Relaxed point defects in Sc2Si2Te3Se2S (P1)

Each is one defect in a periodic cell, named by the atoms that it adds and removes. Nearby atoms may have rearranged, and its site needn't be the most stable one. Unless it was free, the lattice is the bulk crystal's, which may come from another functional.

One interstitial Si atom (S5Sc10Se10Si11Te15, charge -1, atomic moments summing to 0.6 μB), loosely relaxed in r2SCAN+rVV10:
51
Lattice="-6.8112 4.091 -7.0277 0.0098 -11.6066 0.0006 -9.9239 1.7134 7.0283" pbc="T T T"
Si -6.457 2.948 -5.999
Se -7.977 -5.432 -5.477
Se -8.355 1.697 -5.405
Te -7.972 -1.756 -5.167
Si -6.773 -7.056 -4.251
Te -9.02 -3.839 -2.056
Te -2.281 -3.841 -2.053
Te -5.658 -1.997 -2.059
Te -12.306 -1.927 -2.051
Te -9 -7.805 -2.017
Te -5.605 2.001 -2.013
Te -2.211 -7.822 -1.945
Te -12.385 2.073 -1.91
S -12.463 -5.821 -1.562
S -5.685 -5.837 -1.58
S -9.064 0.043 -1.62
S -2.312 -0.028 -1.451
Si -6.944 0.013 -1.273
Si -10.343 -5.809 -1.24
Si -3.539 -5.819 -1.222
Si -13.625 0.031 -1.192
Sc -6.741 -3.9 -0.127
Sc -13.313 -3.829 -0.101
Sc -3.415 -1.976 -0.102
Sc -10.035 -1.886 -0.122
Sc -10.111 1.94 -0.052
Sc -3.286 -9.72 -0.011
Sc -6.705 -7.748 -0.039
Sc -16.693 -1.884 -0.002
Sc -13.703 3.924 0.085
Si -10.204 -5.836 1.021
Si -3.515 -5.826 1.046
Si -6.844 0.003 0.994
Si -13.504 -0.021 1.072
Se -7.879 -1.984 1.535
Se -11.266 -7.786 1.605
Se -4.567 -7.804 1.594
Se -4.654 -3.892 1.575
Se -11.106 -3.776 1.551
Se -14.54 -1.982 1.631
Se -7.905 1.961 1.583
Se -14.586 1.889 1.701
Te -7.851 -5.816 1.831
Te -4.51 -0.019 1.848
Te -11.135 -0.006 1.853
Te -14.138 -5.478 2.009
Te -8.888 -0.308 4.881
Te -8.88 -7.992 5.174
S -8.932 -4.094 5.475
Si -10.127 1.6 6.045
Sc -9.89 -2.124 7.006

One interstitial Te atom (S5Sc10Se10Si10Te16, charge +2), loosely relaxed in r2SCAN+rVV10:
51
Lattice="-6.8112 4.091 -7.0277 0.0098 -11.6066 0.0006 -9.9239 1.7134 7.0283" pbc="T T T"
Si -6.954 -7.624 -6.112
Se -8.06 -5.574 -5.78
Se -7.988 2.067 -5.42
Te -7.841 -1.771 -5.156
Te -6.836 -5.451 -3.35
Te -2.269 -7.826 -2.089
Te -8.927 -3.99 -2.072
Te -2.262 -3.818 -2.018
Te -12.216 -2.025 -1.995
Te -12.264 2.016 -1.985
Te -5.765 1.968 -2.003
Te -8.967 -7.978 -1.855
Te -5.635 -2.031 -1.907
S -12.386 -5.87 -1.56
S -2.373 -0.057 -1.634
S -9.093 -0.086 -1.479
Si -10.277 -5.979 -1.162
Si -13.533 0.008 -1.25
S -5.59 -5.858 -1.141
Si -3.376 -5.832 -1.127
Si -6.968 -0.053 -1.128
Sc -3.481 -9.736 -0.226
Sc -13.355 -3.898 -0.102
Sc -3.328 -1.939 -0.034
Sc -13.382 3.845 -0.023
Sc -10.061 -1.893 0.103
Sc -10.074 1.849 0.074
Sc -6.743 -7.867 0.174
Sc -6.628 -3.837 0.179
Si -13.514 0.011 1.014
Si -10.189 -5.856 1.103
Si -3.411 -5.869 1.142
Si -6.834 -0.042 1.133
Se -14.544 -1.978 1.511
Se -4.467 -7.865 1.637
Se -11.237 -3.874 1.621
Se -14.578 1.956 1.627
Se -11.271 -7.809 1.693
Se -4.436 -3.879 1.716
Se -7.902 -2.01 1.731
Se -7.916 1.882 1.771
Te -7.845 -5.824 1.949
Te -14.589 -5.735 1.908
Te -4.451 0 1.866
Te -11.207 -0.035 1.966
Te -8.813 -7.949 4.98
Te -8.8 -0.327 5.005
S -8.849 -4.076 5.373
Si -10.152 1.662 5.689
Sc -9.852 -5.959 6.817
Sc -9.888 -2.201 6.945

One interstitial Te atom (S5Sc10Se10Si10Te16, charge +4), loosely relaxed in r2SCAN+rVV10:
51
Lattice="-6.8112 4.091 -7.0277 0.0098 -11.6066 0.0006 -9.9239 1.7134 7.0283" pbc="T T T"
Si -6.822 -7.627 -5.975
Se -7.969 -5.611 -5.568
Se -7.901 2.044 -5.337
Te -7.958 -1.748 -5.173
Te -6.783 -3.924 -3.593
Te -8.904 -7.852 -2.045
Te -2.323 -7.847 -2.035
Te -12.279 -2.003 -1.962
Te -12.318 2.007 -1.977
Te -5.675 1.989 -2.009
Te -2.239 -3.83 -1.931
Te -5.582 -1.914 -1.865
Te -9.034 -3.831 -1.791
S -12.366 -5.885 -1.626
S -9.133 -0.039 -1.569
S -2.358 -0.059 -1.47
S -5.681 -5.729 -1.449
Si -10.275 -5.988 -1.179
Si -3.51 -5.826 -1.164
Si -13.581 -0.005 -1.205
Si -7.049 0.076 -1.163
Sc -3.443 -9.744 -0.099
Sc -13.319 -3.989 -0.137
Sc -6.756 -7.779 0.021
Sc -10.067 1.916 -0.037
Sc -13.358 3.877 -0.001
Sc -3.207 -1.975 0.099
Sc -10.11 -1.815 0.119
Sc -6.652 -3.864 0.229
Si -3.614 -5.935 1.128
Si -10.176 -5.826 1.094
Si -6.862 -0.023 1.102
Si -13.509 0.093 1.073
Se -14.556 -1.973 1.511
Se -11.231 -3.85 1.617
Se -4.577 -7.908 1.692
Se -11.211 -7.805 1.66
Se -7.92 -1.965 1.721
Se -7.913 1.948 1.654
Se -14.603 1.991 1.686
Se -4.455 -3.899 1.779
Te -14.447 -5.757 1.923
Te -4.494 -0.048 1.877
Te -7.836 -5.835 1.952
Te -11.205 0.072 2.002
Te -8.819 -7.971 4.967
Te -8.792 -0.288 5.004
S -8.888 -4.083 5.393
Si -10.133 1.673 5.817
Sc -9.894 -6.026 6.74
Sc -9.788 -2.152 6.904

One interstitial Te atom (S5Sc10Se10Si10Te16, charge -2), loosely relaxed in r2SCAN+rVV10:
51
Lattice="-6.8112 4.091 -7.0277 0.0098 -11.6066 0.0006 -9.9239 1.7134 7.0283" pbc="T T T"
Se -8.215 -5.268 -5.862
Si -6.948 -7.462 -5.776
Se -7.967 2.051 -5.445
Te -7.833 -1.688 -5.122
Te -6.442 -6.438 -3.537
Te -2.39 -7.737 -2.17
Te -12.24 -2.007 -2.054
Te -12.206 1.917 -2.06
Te -2.306 -3.81 -1.97
Te -5.804 1.986 -1.987
Te -8.882 -3.854 -1.877
Te -5.598 -2.054 -1.866
Te -8.97 -7.9 -1.792
S -12.304 -5.857 -1.707
S -9.029 -0.077 -1.465
S -2.346 -0.056 -1.538
Si -13.586 -0.021 -1.287
Si -10.24 -5.844 -1.182
Si -3.485 -5.81 -1.078
Si -6.911 -0.066 -1.087
S -5.653 -5.75 -0.979
Sc -3.458 -9.691 -0.236
Sc -13.356 -3.952 -0.209
Sc -13.327 3.78 -0.208
Sc -10.045 -1.976 0.004
Sc -3.308 -1.931 0.035
Sc -10.063 1.834 0.058
Sc -6.71 -7.796 0.187
Sc -6.683 -3.827 0.214
Si -13.565 -0.076 0.979
Si -10.233 -5.852 1.088
Si -3.41 -5.838 1.192
Si -6.827 -0.047 1.176
Te -14.262 -5.922 1.513
Se -14.623 -2.047 1.476
Se -14.55 1.927 1.546
Se -11.244 -7.864 1.63
Se -11.252 -3.85 1.609
Se -4.51 -7.813 1.706
Se -4.436 -3.837 1.76
Se -7.931 -1.969 1.794
Se -7.91 1.891 1.763
Te -11.253 -0.087 1.903
Te -4.437 0.043 1.885
Te -7.903 -5.818 1.979
Te -8.887 -7.925 4.998
Te -8.885 -0.24 5.052
S -8.899 -4.031 5.342
Si -10.157 1.745 5.97
Sc -9.994 -5.938 6.811
Sc -9.908 -2.171 6.945

One interstitial Te atom (S5Sc10Se10Si10Te16, charge +3, atomic moments summing to 0.6 μB), relaxed in r2SCAN+rVV10:
51
Lattice="-6.8112 4.091 -7.0277 0.0098 -11.6066 0.0006 -9.9239 1.7134 7.0283" pbc="T T T"
Si -6.833 -7.609 -5.985
Se -7.965 -5.592 -5.551
Se -7.913 2.07 -5.356
Te -7.939 -1.62 -5.239
Te -6.669 -4.045 -3.612
Te -8.884 -7.852 -1.998
Te -2.327 -7.835 -2.029
Te -2.309 -3.825 -1.977
Te -12.279 -1.998 -1.97
Te -12.307 2.004 -1.979
Te -5.671 1.964 -1.981
Te -5.567 -1.961 -1.86
Te -9.01 -3.84 -1.848
S -12.352 -5.88 -1.62
S -9.121 -0.048 -1.552
S -2.364 -0.039 -1.465
S -5.699 -5.848 -1.311
Si -10.252 -5.96 -1.174
Si -13.592 0 -1.222
Si -7.03 0.03 -1.16
Si -3.534 -5.833 -1.139
Sc -3.435 -9.716 -0.081
Sc -13.325 -3.985 -0.147
Sc -10.053 1.91 -0.028
Sc -13.377 3.872 -0.023
Sc -6.723 -7.805 0.092
Sc -3.24 -1.97 0.091
Sc -10.097 -1.856 0.096
Sc -6.662 -3.9 0.209
Si -3.545 -5.869 1.126
Si -10.181 -5.84 1.097
Si -6.857 -0.044 1.11
Si -13.518 0.112 1.053
Se -14.548 -1.966 1.481
Se -11.24 -3.863 1.613
Se -4.513 -7.863 1.706
Se -11.232 -7.814 1.652
Se -7.924 -1.988 1.717
Se -7.918 1.909 1.69
Se -14.623 2.002 1.653
Se -4.486 -3.869 1.763
Te -14.451 -5.755 1.913
Te -4.488 -0.029 1.889
Te -7.848 -5.846 1.973
Te -11.212 0.055 1.971
Te -8.833 -7.939 4.996
Te -8.808 -0.265 4.987
S -8.895 -4.075 5.372
Si -10.14 1.691 5.811
Sc -9.93 -5.967 6.779
Sc -9.857 -2.153 6.873

One interstitial Se atom (S5Sc10Se11Si10Te15, charge +2), relaxed in r2SCAN+rVV10:
51
Lattice="-6.8112 4.091 -7.0277 0.0098 -11.6066 0.0006 -9.9239 1.7134 7.0283" pbc="T T T"
Sc -6.877 -3.591 -6.964
Sc -6.8 0.22 -6.785
Si -6.976 -7.488 -5.857
Se -8.047 -5.52 -5.317
Se -8.002 2.162 -5.206
Te -7.969 -1.722 -4.939
Te -8.884 -7.841 -2.034
Te -2.281 -7.58 -1.951
Te -8.94 -3.888 -1.981
Te -12.363 -1.981 -1.979
Te -5.57 -2 -1.865
Te -12.358 1.953 -1.899
Te -5.611 2.041 -1.912
S -12.426 -5.912 -1.596
S -9.01 0.002 -1.582
S -5.676 -5.729 -1.434
S -2.441 -0.023 -1.402
Si -10.285 -5.899 -1.288
Se -2.384 -3.783 -1.144
Si -13.62 -0.027 -1.053
Si -6.874 0.012 -1.148
Si -3.613 -5.752 -0.895
Sc -13.586 -3.969 -0.237
Sc -9.994 -1.918 -0.172
Sc -9.987 1.938 -0.15
Sc -3.364 -9.661 0.045
Sc -13.442 3.852 0.03
Sc -6.68 -7.7 0.057
Sc -6.704 -3.847 0.068
Sc -3.425 -1.821 0.277
Si -10.087 -6.071 0.971
Se -11.224 -4.024 1.086
Si -6.908 0.026 1.12
Si -13.648 -0.109 1.214
Si -3.548 -5.796 1.357
Se -11.245 -7.911 1.654
Se -14.675 -2.104 1.653
Se -7.973 -1.95 1.662
Se -7.997 1.973 1.661
Se -4.588 -7.806 1.78
Se -14.533 1.929 1.821
Te -14.514 -5.772 1.911
Se -4.634 -3.816 1.858
Te -7.864 -5.788 1.98
Te -4.59 0.134 2.043
Te -11.293 -0.235 2.174
Te -11.501 -2.778 3.366
Te -9.062 -7.889 5.018
Te -8.93 -0.325 5.19
S -8.939 -4.052 5.67
Si -10.229 1.695 5.938

One interstitial Se atom (S5Sc10Se11Si10Te15, charge +4), loosely relaxed in r2SCAN+rVV10:
51
Lattice="-6.8112 4.091 -7.0277 0.0098 -11.6066 0.0006 -9.9239 1.7134 7.0283" pbc="T T T"
Si -6.832 -7.572 -5.893
Se -7.929 -5.529 -5.438
Se -7.963 2.112 -5.321
Te -7.959 -1.652 -5.1
Te -6.777 -3.802 -3.502
Te -8.886 -7.83 -1.978
Te -2.322 -7.793 -1.949
Te -2.269 -3.768 -1.897
Te -12.279 -1.953 -1.882
Te -5.656 1.93 -1.928
Te -12.296 2.038 -1.909
Te -9.05 -3.799 -1.733
S -12.359 -5.853 -1.553
Se -5.737 -1.944 -1.568
S -9.074 -0.055 -1.478
S -5.686 -5.686 -1.386
S -2.372 0.013 -1.441
Si -10.265 -5.965 -1.114
Si -3.517 -5.766 -1.105
Si -13.587 0.046 -1.139
Si -6.986 0.005 -1.052
Sc -13.314 -3.952 -0.068
Sc -16.625 2.018 -0.074
Sc -3.433 -9.691 -0.015
Sc -10.038 1.935 0.019
Sc -6.742 -7.76 0.07
Sc -3.289 -1.9 0.079
Sc -13.357 3.901 0.062
Sc -10.108 -1.799 0.198
Sc -6.67 -3.803 0.295
Si -13.509 0.149 1.137
Si -3.621 -5.87 1.19
Si -10.166 -5.804 1.159
Si -6.848 -0.002 1.217
Se -14.554 -1.91 1.59
Se -11.204 -7.783 1.715
Se -11.231 -3.834 1.687
Se -14.624 2.037 1.744
Se -7.9 1.978 1.717
Se -4.575 -7.85 1.754
Se -4.463 -3.834 1.827
Se -7.931 -1.935 1.833
Te -7.825 -5.814 2.002
Te -14.448 -5.734 1.987
Te -4.468 -0.006 1.962
Te -11.199 0.114 2.052
Te -8.819 -7.911 5.048
Te -8.805 -0.206 5.081
S -8.895 -4.018 5.461
Si -10.157 1.751 5.894
Sc -9.887 -5.956 6.813

One interstitial Se atom (S5Sc10Se11Si10Te15, charge -2), loosely relaxed in r2SCAN+rVV10:
51
Lattice="-6.8112 4.091 -7.0277 0.0098 -11.6066 0.0006 -9.9239 1.7134 7.0283" pbc="T T T"
Sc -6.674 0.268 -6.791
Si -7.022 -7.54 -5.979
Se -8.032 -5.549 -5.444
Se -8.099 2.14 -5.397
Te -7.994 -1.752 -5.136
Se -4.566 -3.977 -2.293
Te -2.325 -7.812 -2.03
Te -8.992 -3.84 -1.993
Te -5.912 -1.586 -2.037
Te -12.247 -1.995 -1.937
Te -12.281 2.018 -1.875
Te -9.016 -7.869 -1.783
Te -5.743 2.103 -1.835
S -2.332 -0.033 -1.669
S -12.352 -5.834 -1.488
S -9.216 0.085 -1.406
S -5.947 -6.303 -1.27
Si -3.744 -5.861 -1.323
Si -10.24 -5.811 -1.092
Si -13.528 -0.008 -1.118
Si -7.123 0.23 -1.01
Sc -3.394 -2.168 -0.472
Sc -6.517 -3.982 -0.41
Sc -3.361 -9.762 -0.091
Sc -13.387 -3.911 -0.059
Sc -9.997 -1.967 0.049
Sc -13.363 3.882 0.089
Sc -10.096 1.922 0.185
Sc -6.778 -7.865 0.362
Si -3.507 -5.806 0.948
Si -13.461 -0.016 1.141
Si -10.14 -5.772 1.17
Si -6.877 -0.045 1.21
Se -4.533 -3.843 1.518
Se -14.609 -1.994 1.482
Se -7.824 -2.091 1.602
Se -4.442 -7.823 1.669
Se -11.277 -3.831 1.67
Se -11.21 -7.731 1.766
Te -4.45 -0.114 1.767
Se -14.403 1.962 1.826
Te -14.594 -5.772 1.902
Te -7.804 -5.67 1.97
Te -11.151 -0.1 2.033
Se -7.973 1.845 1.959
Te -8.863 -7.889 5.076
Te -11.496 -2.228 5.22
Te -8.666 -0.25 5.164
S -8.823 -4.066 5.583
Si -10.145 1.679 5.809
Sc -9.97 -5.95 6.941

One interstitial Se atom (S5Sc10Se11Si10Te15, charge +3, atomic moments summing to 0.6 μB), loosely relaxed in r2SCAN+rVV10:
51
Lattice="-6.8112 4.091 -7.0277 0.0098 -11.6066 0.0006 -9.9239 1.7134 7.0283" pbc="T T T"
Sc -6.916 -3.721 -6.866
Sc -6.896 0.155 -6.763
Si -7.042 -7.572 -5.864
Se -8.106 -5.619 -5.285
Se -8.116 2.09 -5.258
Te -8.025 -1.771 -4.954
Te -8.974 -7.769 -1.97
Te -12.454 -2.032 -1.96
Te -2.265 -7.792 -1.933
Te -9.022 -3.847 -1.949
Te -5.649 -2.023 -1.902
Te -12.426 1.986 -1.915
Te -5.688 1.988 -1.91
Se -2.311 -3.922 -1.566
S -9.078 0.009 -1.592
S -5.656 -5.809 -1.533
S -2.497 -0.064 -1.512
S -12.472 -5.853 -1.411
Si -10.326 -5.825 -1.152
Si -3.55 -5.858 -1.064
Si -13.658 -0.022 -1.08
Si -6.967 -0.025 -1.147
Sc -10.14 -1.872 -0.188
Sc -6.702 -3.971 -0.054
Sc -10.038 1.945 -0.101
Sc -3.423 -9.706 0.019
Sc -6.71 -7.709 0.022
Sc -13.552 -3.927 -0.02
Sc -3.436 -1.945 0.086
Sc -13.365 3.825 0.149
Si -10.147 -5.894 1.108
Si -6.898 0.121 1.133
Si -3.55 -5.834 1.206
Si -13.666 -0.065 1.185
Se -11.283 -3.878 1.544
Se -7.993 -1.934 1.6
Se -11.215 -7.825 1.73
Se -4.6 -7.821 1.71
Se -4.62 -3.856 1.712
Se -7.986 2.027 1.7
Se -14.618 -2.063 1.77
Te -11.247 0.108 1.84
Se -14.622 1.926 1.811
Te -14.598 -5.84 1.946
Te -7.835 -5.761 1.966
Te -4.573 0.002 1.994
Te -10.04 -2.283 3.5
Te -8.971 -7.934 5.116
Te -8.898 -0.273 5.234
S -9.012 -4.141 5.763
Si -10.336 1.734 5.922

One interstitial S atom (S6Sc10Se10Si10Te15, charge +2), relaxed in r2SCAN+rVV10:
51
Lattice="-6.8112 4.091 -7.0277 0.0098 -11.6066 0.0006 -9.9239 1.7134 7.0283" pbc="T T T"
Sc -6.88 -3.597 -6.97
Sc -6.854 0.197 -6.853
Si -6.985 -7.501 -5.884
Se -8.054 -5.531 -5.342
Se -8.015 2.145 -5.241
Te -7.961 -1.719 -4.943
Te -8.885 -7.819 -2.019
Te -2.271 -7.509 -1.97
Te -12.348 -1.999 -1.952
Te -8.952 -3.873 -1.947
Te -5.578 -2.008 -1.873
Te -12.351 1.962 -1.894
Te -5.609 2.037 -1.923
S -12.426 -5.91 -1.577
S -9.015 -0.002 -1.562
S -5.646 -5.694 -1.429
S -2.444 -0.041 -1.438
Si -10.291 -5.882 -1.258
S -2.407 -3.822 -1.095
Si -13.607 -0.028 -1.063
Si -6.874 0.01 -1.146
Si -3.581 -5.679 -0.871
Sc -13.573 -3.974 -0.218
Sc -10.006 -1.905 -0.124
Sc -9.985 1.951 -0.144
Sc -3.354 -9.673 0.006
Sc -6.661 -7.684 0.044
Sc -13.453 3.838 0.029
Sc -6.702 -3.844 0.085
Sc -3.405 -1.874 0.21
Si -10.096 -6.073 1.004
Si -6.889 0.034 1.121
Se -11.227 -4.017 1.168
Si -13.646 -0.105 1.204
Si -3.541 -5.794 1.376
Se -14.68 -2.103 1.634
Se -11.253 -7.924 1.665
Se -7.962 -1.937 1.674
Se -7.976 1.986 1.651
Se -4.565 -7.815 1.756
Se -14.58 1.92 1.781
Te -14.527 -5.781 1.904
Se -4.627 -3.81 1.865
Te -7.858 -5.795 1.98
Te -4.549 0.097 1.989
Te -11.306 -0.248 2.185
Te -11.571 -2.801 3.457
Te -9.04 -7.896 5.031
Te -8.94 -0.334 5.172
S -8.929 -4.071 5.646
Si -10.232 1.686 5.911

One interstitial S atom (S6Sc10Se10Si10Te15, charge +4), loosely relaxed in r2SCAN+rVV10:
51
Lattice="-6.8112 4.091 -7.0277 0.0098 -11.6066 0.0006 -9.9239 1.7134 7.0283" pbc="T T T"
Sc -6.756 0.141 -6.753
Si -7.005 -7.548 -5.861
Se -8.063 -5.569 -5.325
Se -8.014 2.081 -5.2
Te -7.836 -1.769 -4.797
Te -2.213 -7.892 -2.082
Te -12.316 -1.984 -1.953
Te -12.348 2.012 -1.96
Te -5.636 2.013 -1.976
Te -8.973 -7.695 -1.909
Si -3.737 -5.923 -1.88
Te -8.968 -3.803 -1.903
Te -5.547 -2.072 -1.832
S -12.428 -5.837 -1.553
S -5.798 -5.785 -1.572
S -8.983 0.014 -1.567
S -2.432 -0.191 -1.459
Si -13.611 0.007 -1.158
Si -10.328 -5.733 -1.128
Si -6.858 0.001 -1.148
S -2.601 -4.476 -0.581
Sc -13.463 -3.958 -0.177
Sc -3.353 -9.776 -0.072
Sc -9.984 -1.811 -0.061
Sc -9.996 1.933 -0.072
Sc -6.686 -7.739 0.02
Sc -13.434 3.872 0.005
Sc -0.197 -7.77 0.057
Sc -6.726 -3.866 0.109
Sc -3.407 -1.957 0.25
Si -6.833 0.009 1.126
Si -13.372 0.199 1.086
Si -10.122 -6.02 1.182
Si -3.321 -5.516 1.334
Se -4.346 -7.559 1.375
Se -11.237 -3.921 1.541
Se -11.263 -7.885 1.699
Se -7.905 -1.958 1.695
Se -14.447 -1.886 1.656
Se -7.87 1.99 1.668
Se -14.508 2.023 1.822
Te -14.535 -5.753 1.902
Te -11.051 0.094 1.946
Te -7.807 -5.837 2.016
Se -4.656 -3.804 1.958
Te -4.494 0.1 1.992
Te -12.682 -2.543 3.426
Te -9.007 -7.949 5.127
Te -9.003 -0.452 5.169
S -8.97 -4.146 5.725
Si -10.233 1.591 5.934

One interstitial S atom (S6Sc10Se10Si10Te15, charge -2), loosely relaxed in r2SCAN+rVV10:
51
Lattice="-6.8112 4.091 -7.0277 0.0098 -11.6066 0.0006 -9.9239 1.7134 7.0283" pbc="T T T"
Sc -6.674 0.256 -6.831
Si -7.026 -7.553 -5.976
Se -8.043 -5.562 -5.443
Se -8.105 2.119 -5.419
Te -8.011 -1.741 -5.149
S -4.549 -3.935 -2.058
Te -5.928 -1.623 -2.099
Te -2.316 -7.78 -2.018
Te -9.005 -3.84 -1.99
Te -12.264 -2.013 -1.92
Te -12.297 2.006 -1.858
Te -5.737 2.091 -1.862
Te -9.029 -7.868 -1.812
S -2.326 -0.035 -1.673
S -12.363 -5.828 -1.461
S -9.22 0.085 -1.422
S -5.919 -6.282 -1.344
Si -3.702 -5.766 -1.324
Si -10.245 -5.814 -1.093
Si -13.532 -0.025 -1.085
Si -7.115 0.206 -1.058
Sc -3.407 -2.181 -0.472
Sc -6.511 -3.987 -0.413
Sc -3.364 -9.752 -0.112
Sc -13.391 -3.908 -0.016
Sc -9.994 -1.96 0.047
Sc -13.361 3.882 0.103
Sc -10.084 1.922 0.173
Sc -6.772 -7.835 0.292
Si -3.53 -5.793 0.953
Si -10.132 -5.781 1.169
Si -13.475 -0.036 1.175
Si -6.87 -0.041 1.167
Se -4.455 -7.818 1.64
Se -4.545 -3.837 1.56
Se -7.819 -2.079 1.592
Se -14.609 -2.004 1.593
Se -11.258 -3.835 1.677
Te -4.448 -0.116 1.743
Se -11.203 -7.736 1.771
Se -14.421 1.958 1.819
Te -14.6 -5.782 1.914
Se -7.95 1.86 1.913
Te -7.792 -5.681 1.957
Te -11.146 -0.089 2.023
Te -8.857 -7.888 5.087
Te -11.52 -2.244 5.174
Te -8.661 -0.247 5.156
S -8.821 -4.091 5.593
Si -10.142 1.677 5.813
Sc -9.959 -5.966 6.977

One interstitial S atom (S6Sc10Se10Si10Te15, charge +3, atomic moments summing to 0.7 μB), loosely relaxed in r2SCAN+rVV10:
51
Lattice="-6.8112 4.091 -7.0277 0.0098 -11.6066 0.0006 -9.9239 1.7134 7.0283" pbc="T T T"
Sc -6.937 -3.691 -6.919
Sc -6.97 0.172 -6.774
Si -7.036 -7.557 -5.871
Se -8.084 -5.586 -5.311
Se -8.094 2.109 -5.233
Te -8.014 -1.778 -4.935
Te -8.951 -7.786 -1.975
Te -9.005 -3.884 -1.977
Te -12.437 -2.022 -1.956
Te -5.648 2.035 -1.955
Te -2.283 -7.688 -1.916
Te -5.611 -2.026 -1.926
Te -12.369 1.974 -1.875
S -9.034 0.016 -1.602
S -5.634 -5.765 -1.494
S -2.505 -0.071 -1.5
S -12.476 -5.877 -1.439
Si -10.33 -5.846 -1.17
S -2.412 -3.923 -1.235
Si -6.897 0.001 -1.2
Si -13.664 -0.013 -1.108
Si -3.55 -5.771 -0.952
Sc -10.049 -1.908 -0.225
Sc -13.563 -3.946 -0.069
Sc -9.958 1.943 -0.102
Sc -3.413 -9.703 0.011
Sc -6.678 -7.694 0.023
Sc -6.695 -3.92 -0.018
Sc -3.438 -1.979 0.127
Sc -13.377 3.814 0.133
Si -10.135 -5.939 1.09
Si -6.842 0.076 1.07
Si -13.723 -0.115 1.177
Si -3.583 -5.848 1.304
Se -11.277 -3.906 1.457
Se -7.914 -1.942 1.516
Se -11.224 -7.864 1.721
Se -14.656 -2.104 1.748
Se -7.942 1.985 1.673
Se -4.613 -7.853 1.758
Se -4.646 -3.859 1.799
Se -14.621 1.9 1.795
Te -14.588 -5.835 1.922
Te -11.264 -0.025 1.932
Te -7.845 -5.768 1.965
Te -4.548 0.016 1.994
Te -10.313 -2.234 3.487
Te -8.988 -7.932 5.084
Te -8.964 -0.285 5.202
S -9.025 -4.05 5.642
Si -10.344 1.738 5.919

Sc in place of one Si atom (S5Sc11Se10Si9Te15, charge +1), loosely relaxed in r2SCAN+rVV10:
50
Lattice="-6.8112 4.091 -7.0277 0.0098 -11.6066 0.0006 -9.9239 1.7134 7.0283" pbc="T T T"
Se -7.843 2.375 -5.651
Se -7.887 -5.745 -5.629
Te -8.012 -1.678 -5.161
Sc -6.792 -7.414 -3.852
Te -8.98 -3.827 -2.068
Te -2.204 -7.866 -2
Te -9.035 -7.826 -1.963
Te -2.268 -3.818 -1.981
Te -12.352 -2.033 -1.999
Te -5.611 -2.003 -2.033
Te -12.365 1.982 -1.98
Te -5.662 1.961 -2.041
S -5.721 -5.925 -1.688
S -12.416 -5.823 -1.551
S -9.093 -0.028 -1.618
S -2.34 -0.035 -1.398
Si -3.537 -5.874 -1.294
Si -10.31 -5.753 -1.208
Si -6.985 -0.054 -1.249
Si -13.604 -0.032 -1.168
Si -0.422 -0.03 -0.35
Sc -6.733 -3.884 -0.102
Sc -10.069 -1.946 -0.069
Sc -3.345 -9.713 -0.048
Sc -6.719 -7.785 0.017
Sc -13.366 -3.886 0.011
Sc -16.678 -1.869 -0.011
Sc -3.392 -1.939 -0.015
Sc -10.098 1.827 -0.03
Sc -13.389 3.852 0.02
Si -3.536 -5.835 0.988
Si -6.856 -0.016 1.02
Si -10.163 -5.834 1.054
Si -13.519 -0.029 1.102
Se -11.153 -7.833 1.612
Se -4.553 -7.819 1.599
Se -4.593 -3.878 1.579
Se -11.152 -3.836 1.633
Se -7.893 -2.001 1.571
Se -7.924 1.93 1.618
Se -14.568 -1.988 1.691
Se -14.572 1.927 1.681
Te -14.307 -5.803 1.883
Te -7.803 -5.818 1.857
Te -11.151 -0.044 1.917
Te -4.525 0.002 1.88
Te -8.947 -0.117 5.322
Te -8.944 -8.099 5.366
S -8.916 -4.112 5.46
Sc -9.869 -2.222 6.975

Sc in place of one Si atom (S5Sc11Se10Si9Te15, charge +3), loosely relaxed in r2SCAN+rVV10:
50
Lattice="-6.8112 4.091 -7.0277 0.0098 -11.6066 0.0006 -9.9239 1.7134 7.0283" pbc="T T T"
Sc -6.584 -3.638 -6.537
Se -7.668 2.548 -5.81
Se -8.145 -5.42 -5.366
Te -8.046 -1.542 -5.14
Sc -6.989 -7.176 -3.831
Te -2.538 -7.788 -2.606
Te -5.659 -1.989 -2.053
Te -5.763 1.971 -2.075
Te -9.106 -7.831 -1.981
Te -9.026 -3.788 -2.049
Te -2.22 -3.786 -2.021
Te -12.389 1.886 -1.959
Te -12.38 -2.111 -1.938
S -5.791 -5.853 -1.721
S -9.145 -0.04 -1.621
S -2.353 -0.031 -1.562
S -12.45 -5.831 -1.464
Si -3.602 -5.79 -1.437
Si -7.035 -0.05 -1.259
Si -10.321 -5.735 -1.197
Si -13.636 -0.128 -1.094
Sc -3.342 -9.72 -0.125
Sc -6.776 -3.857 -0.104
Sc -3.418 -1.928 -0.113
Sc -6.737 -7.77 -0.006
Sc -10.047 -1.917 -0.03
Sc -10.062 1.802 -0.011
Sc -13.332 3.765 0.016
Sc -13.221 -3.906 0.14
Si -3.503 -5.857 0.865
Si -6.866 -0.005 1.005
Si -10.098 -5.841 1.061
Si -13.454 -0.018 1.171
Se -4.541 -7.803 1.493
Se -4.549 -3.891 1.457
Se -11.13 -7.837 1.608
Se -7.866 -1.994 1.603
Se -7.9 1.956 1.628
Se -11.069 -3.849 1.707
Se -14.566 1.924 1.695
Te -4.5 0.024 1.795
Te -7.757 -5.821 1.885
Se -14.365 -2.022 1.919
Te -11.094 -0.004 1.962
Te -14.212 -5.855 2.161
Te -8.81 -0.301 5.09
S -8.97 -4.316 5.637
Te -8.994 -8.146 5.701
Si -10.31 1.351 6.266
Sc -9.835 -2.258 6.94
